Relaxed crystal structures

Sc6SeS5 (C2/m), relaxed in r2SCAN+rVV10:
{"group": "C2/m", "cell": {"a": 6.414, "b": 11.117, "c": 6.416, "beta": 109.45}, "sites": [["Sc", "4i", 0.2554, 0, 0.7358], ["Sc", "8j", 0.2396, 0.3275, 0.7332], ["Se", "2a", 0, 0, 0], ["S", "2d", 0, 0.5, 0.5], ["S", "4g", 0, 0.333, 0], ["S", "4h", 0, 0.1625, 0.5]]}

ScPt2Si (Cmcm), relaxed in r2SCAN+rVV10:
{"group": "Cmcm", "cell": {"a": 3.691, "b": 9.807, "c": 6.959}, "sites": [["Sc", "4c", 0, 0.049, 0.25], ["Pt", "8f", 0, 0.3612, 0.0481], ["Si", "4c", 0, 0.7676, 0.25]]}

ScRhGe (Pnma), relaxed in r2SCAN+rVV10:
{"group": "Pnma", "cell": {"a": 6.518, "b": 4.122, "c": 7.368}, "sites": [["Sc", "4c", 0.0111, 0.25, 0.1951], ["Rh", "4c", 0.1562, 0.25, 0.5615], ["Ge", "4c", 0.2781, 0.25, 0.8858]]}

Sc3NiSi3 (C2/m), relaxed in r2SCAN+rVV10:
{"group": "C2/m", "cell": {"a": 9.772, "b": 3.963, "c": 12.76, "beta": 110.36}, "sites": [["Sc", "4i", 0.0257, 0, 0.3792], ["Sc", "4i", 0.1005, 0, 0.921], ["Sc", "4i", 0.2432, 0, 0.2267], ["Ni", "4i", 0.2558, 0, 0.5948], ["Si", "4i", 0.3666, 0, 0.4544], ["Si", "4i", 0.382, 0, 0.9239], ["Si", "4i", 0.4597, 0, 0.7627]]}

Sc3Ni2Si3 (Cmcm), relaxed in r2SCAN+rVV10:
{"group": "Cmcm", "cell": {"a": 3.957, "b": 9.605, "c": 13.042}, "sites": [["Sc", "4c", 0, 0.138, 0.25], ["Sc", "8f", 0, 0.4163, 0.1112], ["Ni", "8f", 0, 0.2925, 0.5966], ["Si", "4c", 0, 0.8392, 0.25], ["Si", "8f", 0, 0.1176, 0.0387]]}

Sc3RuSi3 (Pnma), relaxed in r2SCAN+rVV10:
{"group": "Pnma", "cell": {"a": 11.672, "b": 3.981, "c": 10.243}, "sites": [["Sc", "4c", 0.0195, 0.25, 0.1227], ["Sc", "4c", 0.1048, 0.25, 0.4215], ["Sc", "4c", 0.2981, 0.25, 0.1606], ["Ru", "4c", 0.1776, 0.25, 0.8901], ["Si", "4c", 0.045, 0.25, 0.6946], ["Si", "4c", 0.3226, 0.25, 0.5144], ["Si", "4c", 0.3426, 0.25, 0.7518]]}

ScIrGe (Pnma), relaxed in r2SCAN+rVV10:
{"group": "Pnma", "cell": {"a": 6.461, "b": 4.121, "c": 7.449}, "sites": [["Sc", "4c", 0.0151, 0.25, 0.189], ["Ir", "4c", 0.1622, 0.25, 0.557], ["Ge", "4c", 0.2823, 0.25, 0.8777]]}

ScRhSi (Pnma), relaxed in r2SCAN+rVV10:
{"group": "Pnma", "cell": {"a": 6.493, "b": 4.056, "c": 7.196}, "sites": [["Sc", "4c", 0.0067, 0.25, 0.1902], ["Rh", "4c", 0.1559, 0.25, 0.5629], ["Si", "4c", 0.2869, 0.25, 0.8862]]}

ScRuGe (P-62m), relaxed in r2SCAN+rVV10:
{"group": "P-62m", "cell": {"a": 6.949, "c": 3.434}, "sites": [["Sc", "3f", 0.4006, 0, 0], ["Ru", "3g", 0.747, 0, 0.5], ["Ge", "1a", 0, 0, 0], ["Ge", "2d", "1/3", "2/3", 0.5]]}
